Relaxed structures: amorphous SiO2/HfO2 with an oxide layer of 50% Nd and 50% Sr

Each slab has the added oxide between SiO2 below and HfO2 above. Learned potentials melted, quenched and relaxed it. DFT then relaxed only its middle, for up to 12 steps.

A slab (Hf24Nd4O106Si24Sr4), relaxed in r2SCAN:
162
Lattice="10.5 0 0 0 10.5 0 0 0 29" pbc="T T F"
O 6.786 10.088 5.172
O 1.712 0.873 5.301
O 9.535 0.22 5.377
O 4.285 0.281 5.365
O 4.627 8.132 5.432
O 7.779 2.079 5.732
O 3.583 2.873 5.724
O 4.343 5.45 5.679
O 2.183 6.984 5.747
Si 5.308 9.598 5.783
Si 8.001 0.454 5.91
Si 3.167 1.306 5.933
Si 0.483 0.132 6.112
Si 3.774 6.914 6.143
O 9.868 6.897 6.056
O 8.024 4.979 6.323
O 0.832 9.074 6.386
Si 4.42 4.039 6.507
Si 0.841 7.464 6.535
Si 7.532 3.424 6.655
O 5.934 3.531 6.714
Si 8.569 6.41 6.946
O 7.524 7.674 7.188
O 5.565 9.463 7.38
O 7.997 10.326 7.439
O 3.092 1.121 7.538
O 0.487 0.898 7.559
O 3.866 6.94 7.788
Si 7.041 9.083 7.941
O 8.294 2.97 8.007
O 3.903 4.361 8.021
O 1.005 6.893 8.059
Si 1.804 0.98 8.504
O 9.058 6.115 8.456
Si 3.947 5.738 8.894
Si 10.356 6.811 9.17
O 1.573 2.249 9.545
O 7.105 8.91 9.506
O 2.171 10.254 9.523
Si 7.894 2.713 9.575
O 5.292 5.567 9.716
O 10.234 8.331 9.709
O 2.751 5.921 9.918
O 6.89 1.545 10.052
O 7.289 4.109 10.195
O 4.659 0.317 10.436
O 9.268 2.511 10.385
O 0.238 5.797 10.423
O 4.897 3.001 10.616
Si 5.741 4.359 10.693
Si 3.171 10.372 10.829
Si 5.584 1.505 11.134
Si 1.741 5.532 11.06
Si 7.008 8.661 11.108
O 9.603 0.048 11.185
Si 1.696 2.377 11.162
Si 9.871 8.962 11.181
O 5.999 7.432 11.329
O 1.952 3.982 11.534
O 8.541 8.08 11.504
O 2.655 1.185 11.697
Si 9.434 1.591 11.727
O 3.06 8.978 11.651
Sr 8.548 5.549 11.918
O 6.735 9.926 11.972
O 0.438 2.098 12.164
O 5.87 4.982 12.179
O 0.574 8.678 12.207
O 1.922 6.495 12.336
O 5.644 1.646 12.709
Si 5.769 6.575 12.712
Si 2.073 8.13 12.658
O 8.517 1.879 12.974
O 4.395 6.864 13.412
O 7.125 6.759 13.522
O 9.535 5.302 13.987
Nd 7.152 0.107 14.129
Sr 1.272 4.33 14.184
O 2.229 8.508 14.192
Sr 0.637 0.088 14.327
O 9.082 9.361 14.309
Nd 8.491 3.531 15.123
Nd 8.586 7.392 15.131
O 2.174 2.115 15.185
Sr 4.513 3.202 15.392
O 9.937 1.842 15.518
Nd 4.026 7.538 15.536
O 6.762 1.902 15.603
O 2.731 5.457 15.647
O 6.471 8.852 15.705
O 6.464 4.891 15.781
O 0.206 4.127 16.5
Hf 0.958 2.156 16.745
O 3.151 9.755 17.145
O 0.199 7.213 17.154
O 0.539 0.044 17.284
Hf 1.58 5.397 17.404
O 7.978 7.001 17.403
O 5.439 7.062 17.416
O 2.494 3.521 17.543
O 8.063 3.605 17.479
O 2.75 7.15 17.532
O 8.152 10.479 17.456
Hf 6.937 1.744 17.578
Hf 6.647 5.318 17.678
O 5.372 3.046 17.798
Hf 1.426 8.784 17.782
Hf 6.649 8.879 17.762
O 5.631 0.274 17.92
O 10.49 2.049 18.727
Hf 9.511 0.166 18.889
O 0.016 5.316 18.949
Hf 9.36 7.077 18.92
Hf 3.933 10.358 18.895
Hf 3.841 3.57 18.997
Hf 9.358 3.682 19.03
Hf 4.122 6.993 19.026
O 5.172 5.23 19.095
O 5.19 8.731 19.241
O 10.464 8.843 19.198
O 3.11 1.686 19.413
O 8.007 1.789 19.425
O 2.676 5.328 19.384
O 7.976 5.337 19.433
O 7.958 8.707 19.399
O 2.619 8.799 19.487
O 3.904 0.03 21.093
O 9.153 0.027 21.091
O 3.904 3.533 21.094
O 9.155 3.529 21.09
O 3.904 7.032 21.092
O 9.153 7.028 21.09
O 1.376 0.031 21.288
O 6.624 0.029 21.286
O 1.375 3.529 21.289
O 6.626 3.528 21.288
O 1.376 7.031 21.287
O 6.625 7.028 21.286
Hf 2.488 1.78 21.577
Hf 7.738 1.779 21.573
Hf 2.488 5.282 21.577
Hf 7.739 5.279 21.573
Hf 2.49 8.781 21.576
Hf 7.738 8.779 21.573
Hf 5.152 0.028 22.677
Hf 10.402 0.028 22.677
Hf 5.153 3.529 22.678
Hf 10.401 3.528 22.676
Hf 5.152 7.028 22.677
Hf 10.401 7.028 22.676
O 9.104 1.781 23.048
O 9.104 5.28 23.049
O 9.104 8.779 23.048
O 1.046 1.778 23.1
O 3.854 1.782 23.051
O 6.297 1.778 23.099
O 1.045 5.279 23.099
O 3.854 5.285 23.052
O 6.297 5.278 23.098
O 1.046 8.779 23.1
O 3.855 8.782 23.052
O 6.298 8.778 23.096

A slab (Hf24Nd4O106Si24Sr4), relaxed in r2SCAN:
162
Lattice="10.5 0 0 0 10.5 0 0 0 29" pbc="T T F"
O 10.209 9.089 5.197
O 7.659 10.104 5.188
O 9.969 1.146 5.285
O 5.818 1.536 5.302
O 5.078 9.391 5.262
O 4.571 6.675 5.378
O 2.568 8.235 5.397
O 1.618 2.688 5.548
O 4.926 4.071 5.749
Si 9.177 10.267 5.718
Si 6.171 0 5.763
O 2.42 5.132 5.789
O 7.561 3.459 5.937
Si 4.148 8.184 5.852
Si 1.2 8.951 5.912
O 1.77 10.483 5.923
Si 0.911 1.338 6.054
Si 6.017 2.934 6.141
Si 4.015 5.354 6.166
Si 1.333 4.062 6.382
O 10.188 4.301 6.389
Si 8.727 3.839 7.026
O 0.701 8.116 7.216
O 6.209 0.022 7.393
O 9.097 10.41 7.358
O 4.386 8.223 7.474
O 0.667 1.459 7.653
O 5.759 2.565 7.712
O 4.184 5.686 7.775
O 1.819 3.884 7.904
O 8.077 5.046 7.887
O 8.884 2.545 7.999
Si 9.695 1.157 8.244
Si 5.887 1.155 8.503
Si 4.749 7.035 8.535
O 6.361 6.863 8.745
O 1.682 6.318 8.788
Si 0.97 7.788 8.75
O 4.239 1.109 8.943
Si 7.443 5.74 9.159
Si 2.115 4.701 9.258
O 9.857 0.866 9.797
O 3.368 3.697 9.764
O 6.588 4.625 9.947
O 4.008 7.142 9.938
O 0.74 8.723 9.922
O 6.59 1.238 9.994
Si 3.422 2.045 10.019
O 8.636 6.329 10.067
O 1.913 1.558 10.351
O 1.167 4.655 10.532
Si 0.399 1.296 10.996
O 4.364 1.854 11.376
Si 6.018 1.682 11.524
Si 6.256 4.717 11.521
O 10.319 2.743 11.563
Si 4.147 6.888 11.558
Si 8.738 6.318 11.723
O 4.76 5.308 11.769
Si 0.48 4.185 11.913
O 6.357 3.204 12.04
O 0.351 0.323 12.225
O 9.857 5.28 12.233
O 7.312 5.694 12.226
O 5.157 7.922 12.193
O 2.771 6.926 12.344
O 8.967 7.761 12.281
Sr 0.793 8.452 12.455
O 6.523 0.775 12.728
Sr 7.118 8.922 12.968
O 1.388 4.032 13.22
Nd 3.733 3.474 13.464
Sr 0.112 1.866 14.236
O 2.277 9.466 14.185
O 2.643 1.649 14.254
Nd 3.965 7.671 14.409
O 4.718 10.356 14.634
O 0.378 7.463 14.74
Si 3.128 0.22 14.81
O 3.533 5.244 14.856
Hf 6.332 1.127 15.049
O 5.348 2.849 14.962
O 6.076 6.953 14.95
O 8.226 1.987 15.216
O 7.49 9.654 15.331
Nd 1.088 5.488 15.448
O 10.31 0.075 15.702
O 9.758 3.975 15.876
Hf 0.93 8.939 15.99
O 2.606 7.565 16.209
Nd 5.441 5.013 16.303
O 2.762 0.003 16.372
Si 8.58 3.046 16.468
Hf 7.027 7.919 16.479
O 6.602 0.938 17.027
Hf 8.72 10.475 16.987
O 7.181 3.574 17.143
O 9.672 8.554 17.136
O 7.416 6.138 17.292
O 5.247 7.978 17.345
O 9.091 1.983 17.637
O 1.347 5.84 17.656
O 1.429 1.864 17.828
O 1.479 9.047 18.009
O 7.435 9.143 18.036
O 4.089 5.659 18.093
Hf 3.021 7.363 18.116
Hf 2.768 0.426 18.345
O 4.356 1.825 18.559
Hf 6.3 1.936 18.745
O 9.59 0.035 18.956
O 3.843 9.194 18.989
O 9.351 4.175 19.083
Hf 7.768 5.489 19.116
Hf 0.096 1.949 19.199
Hf 10.367 8.685 19.175
Hf 5.838 8.885 19.243
Hf 0.411 5.413 19.325
O 9.375 6.845 19.344
O 6.566 3.787 19.72
O 6.518 0.278 19.809
Sr 3.928 4.035 19.783
O 1.526 7.213 19.816
O 1.455 0.401 19.884
O 1.399 3.688 19.86
O 6.614 7.113 19.852
O 0.076 1.96 21.468
O 5.326 1.963 21.473
O 0.081 5.463 21.471
O 5.329 5.461 21.472
O 0.079 8.965 21.471
O 5.329 8.964 21.473
O 2.604 1.962 21.67
O 7.855 1.961 21.668
O 2.608 5.461 21.669
O 7.857 5.462 21.666
O 2.607 8.963 21.669
O 7.856 8.962 21.675
Hf 1.494 0.211 21.954
Hf 6.744 0.212 21.958
Hf 1.494 3.712 21.955
Hf 6.743 3.712 21.955
Hf 1.496 7.212 21.955
Hf 6.745 7.211 21.957
Hf 4.079 1.961 23.06
Hf 9.331 1.96 23.056
Hf 4.082 5.46 23.058
Hf 9.33 5.46 23.056
Hf 4.081 8.962 23.058
Hf 9.334 8.961 23.059
O 0.129 0.213 23.428
O 5.377 0.213 23.43
O 0.126 3.711 23.426
O 5.377 3.71 23.429
O 0.128 7.213 23.427
O 5.378 7.21 23.429
O 2.936 0.212 23.481
O 8.188 0.213 23.483
O 2.935 3.712 23.484
O 8.185 3.712 23.479
O 2.937 7.212 23.48
O 8.187 7.209 23.483

A slab (Hf24Nd4O106Si24Sr4), relaxed in r2SCAN:
162
Lattice="10.5 0 0 0 10.5 0 0 0 30" pbc="T T F"
O 7.376 3.233 5.321
O 6.539 0.26 5.729
Si 7.037 1.801 6.106
O 9.09 5.178 6.221
O 6.461 5.6 6.275
Si 7.638 4.477 6.362
O 8.537 1.467 6.634
O 4.227 7.091 6.735
O 10.352 9.984 6.691
O 5.668 2.308 6.846
O 6.605 8.215 6.794
O 0.634 2.072 6.914
O 10.481 7.232 6.949
Si 6.073 9.755 6.946
Si 5.798 6.813 7.104
O 4.453 9.65 7.083
Si 9.944 0.983 7.22
O 2.06 8.692 7.216
O 3.15 3.108 7.311
O 0.946 4.693 7.323
Si 10.15 5.696 7.346
Si 0.469 8.68 7.466
Si 3.575 8.362 7.553
Si 1.544 3.213 7.652
O 7.687 3.846 7.86
Si 4.573 2.698 7.972
O 6.627 10.364 8.361
O 5.784 6.479 8.711
O 9.738 0.863 8.821
O 9.519 5.755 8.84
O 4.537 1.378 8.928
O 5.279 3.87 8.886
O 0.088 8.867 9.048
O 3.736 7.984 9.142
O 1.504 2.949 9.24
Si 6.876 3.673 9.244
Si 5.978 0.838 9.493
O 7.01 2.108 9.691
Si 10.079 10.176 9.85
Si 5.015 7.27 9.954
O 7.573 4.623 10.344
Si 8.875 5.633 10.302
O 6.177 8.407 10.406
O 0.915 0.363 10.527
Si 1.442 1.931 10.549
O 8.639 9.741 10.508
O 8.409 7.088 10.77
O 5.522 0.594 11.05
Si 7.674 8.497 11.015
O 2.966 1.905 11.185
O 4.542 6.38 11.168
O 9.974 5.104 11.34
O 0.328 2.595 11.486
Si 4.062 0.812 11.808
O 3.386 9.904 11.963
Si 10.389 3.893 12.355
O 7.639 8.729 12.627
Sr 3.559 4.943 12.789
O 10.33 9.264 12.758
O 4.495 1.531 13.25
O 1.158 4.306 13.247
O 9.109 3.487 13.271
Nd 1.999 8.989 13.35
Si 8.905 9.405 13.452
Nd 7.123 2.392 13.817
O 8.466 0.328 14.059
O 2.794 6.971 14.149
O 5.713 4.217 14.343
O 8.923 8.275 14.739
Sr 7.309 6.08 14.781
Si 4.363 1.031 14.871
O 3.418 10.182 14.952
O 5.931 0.801 15.231
Sr 0.358 3.685 15.41
O 0.474 6.506 15.361
Si 2.159 6.408 15.521
O 0.793 9.119 15.61
Si 10.212 7.926 15.722
O 3.666 2.137 15.821
O 8.304 4.097 15.769
O 2.543 4.865 15.757
Sr 7.821 10.237 16.415
Nd 4.666 4.228 16.46
O 6.034 6.34 16.777
O 2.591 7.267 16.835
O 9.223 1.918 16.906
Si 8.112 3.135 17.015
Nd 2.59 9.613 17.024
O 9.406 7.714 17.084
O 6.556 2.651 17.173
O 7.154 8.839 18.33
O 8.513 3.671 18.495
O 1.077 0.504 18.609
Hf 6.055 7.119 18.587
O 4.213 8.361 18.558
O 4.199 0.513 18.678
O 0.948 3.042 18.701
O 4.232 3.066 18.659
O 4.27 5.723 18.695
O 1.023 8.364 18.686
O 0.878 5.799 18.762
O 7.812 0.862 18.883
O 7.907 6.218 18.939
Hf 9.78 7.091 18.943
Hf 5.909 1.775 18.959
Hf 2.625 7.023 19.033
Hf 9.725 1.909 19.066
Hf 2.599 1.908 19.211
Hf 7.651 9.677 20.143
O 6.257 3.308 20.169
O 9.461 8.633 20.188
Hf 0.861 9.699 20.249
Hf 0.858 4.429 20.296
Hf 4.412 4.479 20.27
Hf 7.909 4.653 20.258
Hf 4.355 9.579 20.282
O 2.622 8.507 20.549
O 6.032 8.486 20.524
O 9.774 0.598 20.648
O 2.629 3.296 20.63
O 9.636 3.283 20.573
O 2.575 0.57 20.739
O 5.983 0.559 20.659
O 2.634 5.799 20.71
O 6.067 5.762 20.669
O 9.69 5.831 20.72
O 0.865 4.668 22.382
O 4.359 4.669 22.381
O 7.861 4.673 22.376
O 0.859 9.919 22.379
O 4.367 9.92 22.377
O 7.858 9.921 22.379
O 0.861 1.944 22.579
O 4.364 1.944 22.573
O 7.862 1.949 22.564
O 0.864 7.194 22.575
O 4.362 7.196 22.571
O 7.861 7.197 22.572
Hf 2.611 0.831 22.862
Hf 6.114 0.829 22.861
Hf 9.609 0.831 22.863
Hf 2.612 6.079 22.867
Hf 6.11 6.081 22.862
Hf 9.611 6.082 22.862
Hf 0.861 3.417 23.966
Hf 4.363 3.413 23.964
Hf 7.861 3.415 23.958
Hf 0.862 8.665 23.962
Hf 4.363 8.665 23.962
Hf 7.861 8.666 23.963
O 2.611 4.707 24.34
O 6.11 4.706 24.332
O 9.61 4.709 24.334
O 2.612 9.958 24.331
O 6.111 9.957 24.337
O 9.606 9.958 24.334
O 2.613 2.266 24.39
O 6.116 2.264 24.387
O 9.607 2.267 24.389
O 2.613 7.517 24.39
O 6.11 7.515 24.389
O 9.611 7.517 24.388

A slab (Hf24Nd4O106Si24Sr4), relaxed in r2SCAN:
162
Lattice="10.5 0 0 0 10.5 0 0 0 29" pbc="T T F"
O 6.931 1.698 5.019
O 6.355 4.455 5.249
O 7.755 9.486 5.243
O 8.863 3.273 5.368
O 6.727 7.056 5.518
O 9.401 7.14 5.606
Si 7.271 3.165 5.663
Si 6.895 0.259 5.821
O 5.298 10.439 5.823
O 0.881 2.665 5.856
O 4.234 6.1 5.933
Si 8.002 7.991 5.905
Si 5.842 5.8 6.064
O 1.516 6.285 6.072
O 3.029 1.208 6.441
Si 10.006 3.238 6.505
O 3.01 3.944 6.463
Si 10.464 6.344 6.612
Si 2.876 5.554 6.657
Si 2.219 2.569 6.775
Si 4.367 0.51 7.026
O 10.113 4.796 6.951
O 7.133 3.147 7.276
O 7.339 0.576 7.379
O 8.03 8.326 7.489
O 6.109 5.636 7.651
O 9.803 2.257 7.824
O 5.075 1.674 7.929
O 10.271 7.116 8.036
O 4.183 9.731 7.988
Si 6.678 1.872 8.146
O 2.779 5.827 8.257
O 1.797 2.549 8.355
Si 8.895 7.682 8.694
Si 0.343 2.275 9.07
Si 6.464 5.957 9.197
Si 4.742 9.214 9.444
O 4.407 4.087 9.523
Si 3.773 5.58 9.532
O 5.019 6.74 9.53
O 7.867 6.716 9.464
O 6.725 2.286 9.687
O 9.172 8.925 9.667
O 0.016 0.879 9.803
O 6.194 9.317 9.918
O 0.19 3.552 10.059
O 6.658 4.775 10.259
O 1.082 9.125 10.317
Si 5.715 3.435 10.405
Si 10.173 9.924 10.469
O 3.63 9.083 10.584
O 3.032 5.959 10.882
Si 2.235 9.16 11.411
Si 0.114 3.832 11.653
O 5.29 2.888 11.784
O 9.57 10.005 11.935
O 9.088 4.271 12.014
Sr 7.54 8.538 12.113
O 2.15 0.064 12.249
O 1.097 5.032 12.206
O 0.427 2.358 12.303
Si 2.361 6.119 12.329
O 2.016 7.804 12.353
Si 1.467 1.342 13.15
Sr 8.52 1.391 13.248
O 9.018 6.765 13.296
Si 8.814 5.172 13.39
Sr 4.81 1.342 13.461
O 6.701 10.134 13.609
O 2.569 2.331 13.703
O 3.111 5.805 13.683
O 7.291 4.94 14.015
O 0.496 0.629 14.214
O 9.846 4.448 14.432
O 6.732 2.38 14.508
Nd 0.751 8.549 14.481
Nd 1.634 4.294 14.93
O 2.736 9.577 14.979
Si 6.773 3.83 15.158
O 0.864 6.58 15.447
O 8.764 0.774 15.529
O 5.248 4.096 15.786
Nd 6.78 10.319 15.962
O 4.435 0.935 16.06
Nd 9.221 6.044 16.198
Sr 4.08 6.413 16.176
Hf 10.486 0.867 16.269
O 1.152 2.522 16.348
Si 3.575 10.043 16.258
O 7.818 4.1 16.389
O 8.063 8.095 16.376
O 4.694 8.853 16.519
O 0.437 9.435 16.603
O 2.529 4.649 17.182
O 6.662 1.79 17.437
Hf 4.958 2.745 17.359
O 2.811 10.112 17.73
O 9.805 1.785 17.98
O 9.925 4.409 18.02
Hf 1.302 3.419 18.225
O 6.092 6.941 18.206
O 9.927 7.114 18.154
O 2.804 7.502 18.2
Hf 8.036 3.186 18.332
Hf 7.949 8.268 18.375
Hf 0.959 8.567 18.416
O 6.521 9.597 18.355
O 3.291 2.314 18.519
O 6.076 3.935 18.521
Hf 4.749 8.727 18.672
O 9.354 9.618 18.852
Hf 2.767 0.717 19.641
O 1.224 4.844 19.746
O 8.067 4.79 19.692
Hf 6.133 5.65 19.745
Hf 9.85 5.816 19.724
Hf 2.815 6.102 19.747
O 1.137 10.071 19.711
Hf 9.836 0.821 19.756
O 4.29 4.861 19.908
O 4.35 10.174 19.933
O 1.052 2.114 20.029
O 8.278 2.09 20.083
O 8.111 7.273 20.153
O 1.004 7.377 20.169
O 4.555 7.396 20.211
O 2.817 0.972 21.818
O 6.32 0.973 21.817
O 9.815 0.966 21.815
O 2.812 6.221 21.816
O 6.318 6.223 21.813
O 9.821 6.216 21.814
O 2.818 3.497 22.006
O 6.317 3.499 22.004
O 9.817 3.492 22.01
O 2.818 8.747 22.007
O 6.317 8.749 22.005
O 9.819 8.743 22.007
Hf 1.068 2.378 22.299
Hf 4.567 2.382 22.299
Hf 8.066 2.379 22.3
Hf 1.067 7.627 22.3
Hf 4.566 7.633 22.296
Hf 8.066 7.63 22.295
Hf 2.817 4.965 23.398
Hf 6.317 4.966 23.395
Hf 9.818 4.964 23.398
Hf 2.818 10.214 23.399
Hf 6.318 10.215 23.398
Hf 9.817 10.213 23.398
O 1.065 1.004 23.77
O 4.568 1.006 23.77
O 8.068 1.006 23.774
O 1.069 3.813 23.825
O 4.568 3.816 23.824
O 8.064 3.816 23.825
O 1.065 6.255 23.775
O 4.566 6.257 23.766
O 8.067 6.257 23.766
O 1.068 9.063 23.826
O 4.569 9.065 23.826
O 8.066 9.064 23.821

A slab (Hf24Nd4O106Si24Sr4), relaxed in r2SCAN:
162
Lattice="10.5 0 0 0 10.5 0 0 0 29" pbc="T T F"
O 0.493 5.216 5.006
O 2.573 7.153 5.194
O 10.473 7.84 5.449
O 10.097 2.412 5.609
Si 1.056 6.641 5.631
O 5.292 7.533 5.714
O 3.752 9.564 5.746
O 7.954 8.522 5.859
Si 0.107 3.94 5.998
Si 3.743 7.962 6.046
O 7.368 5.939 6.074
O 5.491 1.182 6.212
Si 6.806 7.455 6.329
O 10.063 10.273 6.336
Si 9.496 8.738 6.401
O 2.925 1.389 6.485
Si 4.159 0.345 6.638
O 8.011 1.134 6.746
Si 9.605 1.288 6.718
O 1.523 3.655 6.702
O 6.892 3.44 6.866
O 9.396 4.462 6.936
Si 6.64 1.864 7.143
Si 7.82 4.749 7.099
O 1.114 6.364 7.224
Si 2.595 2.684 7.375
O 3.295 7.754 7.61
O 3.906 3.559 7.695
O 6.683 7.696 7.941
O 9.544 8.254 7.962
O 10.08 1.79 8.212
O 5.128 5.672 8.163
O 4.412 10.347 8.174
Si 2.109 6.927 8.355
O 7.615 5.301 8.618
O 6.284 1.548 8.709
O 2.072 2.208 8.812
Si 4.027 4.717 8.816
Si 6.416 6.373 8.826
O 2.728 5.646 9.126
Si 5.376 0.372 9.387
Si 0.555 2.282 9.422
O 1.303 7.893 9.374
Si 10.151 7.943 9.397
O 9.659 6.482 9.844
O 0.106 3.764 9.941
O 6.179 9.629 10.038
O 4.321 3.956 10.229
O 6.134 6.902 10.311
O 4.527 1.176 10.493
O 9.898 9.144 10.474
O 0.571 1.147 10.613
Si 10.11 5.145 10.757
O 8.507 1.023 10.863
Si 6.152 8.372 11.096
Si 9.8 0.173 11.155
Si 4.43 2.621 11.239
O 8.767 4.781 11.588
O 0.791 5.802 11.616
O 4.689 8.503 11.798
O 3.098 2.557 12.142
O 7.351 8.22 12.131
O 5.689 2.91 12.182
Nd 7.853 2.617 12.325
Sr 1.009 8.145 12.3
Sr 2.598 4.841 12.742
O 10.289 10.425 12.693
O 2.762 9.732 13.119
Nd 8.141 6.398 13.217
Si 3.903 8.586 13.22
Nd 1.624 1.244 13.283
O 0.744 3.456 13.324
O 3.145 7.141 13.448
O 7.772 0.812 13.756
O 10.213 7.129 14.156
O 8.746 3.89 14.257
O 4.916 8.735 14.475
Si 10.248 3.474 14.573
O 6.61 5.868 14.725
O 10.441 1.933 15.126
Sr 5.813 0.298 15.209
Hf 8.979 0.404 15.164
Nd 4.617 6.593 15.401
O 0.487 9.674 15.411
O 2.833 4.842 15.45
O 0.201 4.638 15.704
O 8.095 9.157 15.7
O 2.825 0.757 15.85
Hf 0.535 7.58 15.807
O 7.668 1.565 16.21
O 2.451 8.431 16.207
Si 1.905 9.95 16.223
Si 1.643 4.726 16.5
Sr 8.121 5.027 16.584
O 9.687 7.316 17.214
O 1.501 6.18 17.332
O 6.973 7.01 17.503
O 1.501 3.494 17.591
O 4.385 6.422 17.634
Hf 8.048 8.701 17.645
O 9.294 10.492 17.622
O 4.297 2.993 17.718
O 6.524 10.167 17.747
O 1.489 10.432 17.732
Hf 2.716 1.753 17.828
O 9.043 3.159 17.829
Hf 8.007 1.496 18.147
O 3.905 0.713 18.946
Hf 2.921 6.646 18.999
Hf 5.823 6.724 19.105
Hf 10.486 3.39 19.206
Hf 10.418 6.835 19.227
Hf 0.095 10.366 19.226
O 9.49 5.151 19.345
Hf 5.31 9.968 19.319
Hf 5.217 3.555 19.36
O 6.712 4.864 19.441
O 4.293 8.229 19.369
O 9.459 8.643 19.372
O 1.518 1.727 19.575
O 6.531 1.722 19.593
O 1.565 8.176 19.59
O 9.488 1.508 19.66
O 1.517 5.264 19.727
O 6.851 8.468 19.705
O 4.187 5.226 19.776
O 0.347 3.289 21.332
O 5.595 3.295 21.342
O 0.344 6.788 21.332
O 5.595 6.791 21.342
O 0.346 10.288 21.335
O 5.595 10.291 21.34
O 2.876 3.286 21.536
O 8.126 3.287 21.527
O 2.876 6.789 21.537
O 8.122 6.785 21.534
O 2.875 10.287 21.539
O 8.125 10.287 21.526
Hf 1.762 1.537 21.821
Hf 7.01 1.537 21.817
Hf 1.763 5.037 21.817
Hf 7.008 5.035 21.825
Hf 1.762 8.537 21.82
Hf 7.01 8.537 21.82
Hf 4.348 3.287 22.928
Hf 9.598 3.285 22.917
Hf 4.348 6.787 22.929
Hf 9.599 6.784 22.919
Hf 4.349 10.287 22.927
Hf 9.596 10.285 22.918
O 0.393 1.54 23.292
O 5.645 1.54 23.294
O 8.452 1.535 23.341
O 0.394 5.035 23.289
O 3.202 5.038 23.348
O 5.645 5.038 23.304
O 8.453 5.033 23.346
O 0.395 8.534 23.292
O 5.647 8.54 23.298
O 8.454 8.538 23.341
O 3.203 1.538 23.353
O 3.204 8.538 23.352

A slab (Hf24Nd4O106Si24Sr4), relaxed in r2SCAN:
162
Lattice="10.5 0 0 0 10.5 0 0 0 29" pbc="T T F"
O 1.396 0.926 5.079
O 4.021 1.155 5.121
O 2.792 8.955 5.126
O 6.609 2.054 5.275
O 0.823 3.657 5.385
Si 2.76 0.124 5.54
O 9.337 1.757 5.527
O 4.731 3.863 5.65
O 4.261 6.503 5.576
Si 0.438 2.083 5.769
Si 5.057 2.26 5.807
O 1.676 6.366 5.974
Si 2.963 7.455 5.957
O 9.622 5.495 6.186
Si 7.914 2.068 6.28
Si 0.707 5.04 6.323
Si 5.08 5.308 6.375
O 6.716 5.609 6.387
O 8.079 3.522 6.984
Si 8.201 5.135 6.956
O 2.84 0.066 7.159
O 0.707 1.94 7.351
O 5.08 1.998 7.42
O 3.342 8.028 7.434
O 7.493 1.018 7.47
O 5.368 9.921 7.734
O 1.086 4.467 7.835
O 4.499 5.243 7.904
Si 3.788 9.513 7.927
Si 6.01 0.874 8.149
O 8.447 5.785 8.413
Si 0.792 3.009 8.554
O 2.03 2.256 9.351
O 3.231 10.086 9.416
Si 4.354 5.63 9.484
O 10.007 3.083 9.56
O 0.45 0.086 9.667
O 6.282 1.054 9.679
O 5.332 6.935 9.718
Si 1.92 0.609 9.836
Si 9.056 6.334 9.803
O 2.795 5.896 9.903
O 0.156 6.668 9.868
O 8.011 7.506 10.237
Sr 8.716 0.702 10.263
O 4.986 4.463 10.487
O 8.862 5.106 10.833
Si 1.427 6.095 10.809
Si 6.483 7.292 10.822
Si 9.91 3.903 10.993
O 0.895 4.538 11.269
O 2.308 0.872 11.408
Sr 4.869 1.728 11.373
O 6.107 8.66 11.539
O 6.501 6.1 11.903
O 9.147 2.869 11.985
Si 5.586 4.777 12.035
O 1.673 6.916 12.14
O 7.417 0.361 12.252
O 6.568 3.475 12.403
Si 6.525 9.657 12.742
Si 2.106 1.284 12.968
O 4.374 4.888 13.023
O 5.051 10.365 13.136
O 3.409 2.196 13.24
Si 8.036 3.29 13.171
O 0.868 2.083 13.578
O 8.436 4.774 13.681
O 2.29 10.274 13.671
Nd 2.478 4.189 13.974
O 7.07 8.979 14.111
Si 3.822 9.942 14.146
O 0.443 5.408 14.314
Nd 1.413 7.583 14.341
O 3.865 8.357 14.328
O 8.081 2.256 14.394
Si 9.418 5.373 14.838
O 8.995 6.905 15.203
O 4.12 0.515 15.34
O 2.827 6.111 15.403
Nd 6.763 0.741 15.519
Sr 10.32 1.945 15.769
O 5.909 6.633 15.913
Hf 7.381 7.968 15.875
O 2.555 2.72 16.069
O 9.324 4.348 16.1
Hf 4.081 7.488 16.224
O 8.655 9.945 16.248
O 2.237 8.737 16.281
Si 3.816 1.751 16.361
O 5.23 2.547 16.408
O 5.693 9.228 16.362
Nd 5.834 4.587 17.712
O 3.611 0.859 17.775
Sr 2.072 4.572 17.772
O 3.997 6.035 17.847
O 0.474 0.549 17.881
O 7.631 5.987 17.878
O 7.08 0.635 17.975
O 0.264 5.998 17.991
O 7.453 8.484 18.003
O 0.21 8.582 18.045
Hf 9.231 4.722 18.117
O 3.95 8.584 18.124
Hf 1.999 9.532 18.076
Hf 9.135 9.771 18.247
O 10.463 3.139 18.286
Hf 5.711 9.557 18.401
O 7.76 3.352 18.548
O 5.332 2.896 19.321
Hf 0.551 1.74 19.533
O 2.239 2.913 19.541
Hf 7.105 1.843 19.564
Hf 3.859 7.014 19.62
Hf 7.427 7.045 19.619
Hf 0.364 7.149 19.596
Hf 3.77 1.745 19.668
O 2.104 8.231 19.656
O 9.083 0.746 19.849
O 5.711 8.19 19.855
O 9.075 8.309 19.872
O 2.124 0.363 20.001
O 5.512 0.397 20.033
O 5.674 5.679 19.986
O 9.119 5.644 20.052
O 2.171 5.772 20.057
O 0.361 1.579 21.697
O 3.871 1.579 21.699
O 7.36 1.58 21.7
O 0.365 6.831 21.697
O 3.869 6.828 21.698
O 7.363 6.83 21.698
O 0.365 4.299 21.886
O 3.867 4.298 21.888
O 7.369 4.3 21.89
O 3.864 9.55 21.897
O 7.359 9.549 21.898
O 0.361 9.551 21.9
Hf 2.113 0.161 22.181
Hf 5.612 0.166 22.186
Hf 9.109 0.163 22.183
Hf 2.117 5.413 22.175
Hf 5.617 5.416 22.175
Hf 9.117 5.414 22.176
Hf 0.363 2.827 23.28
Hf 3.865 2.827 23.282
Hf 7.365 2.828 23.284
Hf 0.362 8.073 23.286
Hf 3.863 8.074 23.286
Hf 7.359 8.074 23.287
O 2.113 1.528 23.653
O 5.613 1.531 23.662
O 9.11 1.528 23.656
O 2.114 3.969 23.699
O 5.616 3.974 23.701
O 9.118 3.972 23.706
O 2.113 6.774 23.652
O 5.614 6.777 23.657
O 9.113 6.776 23.654
O 2.113 9.217 23.709
O 5.61 9.221 23.715
O 9.109 9.218 23.71
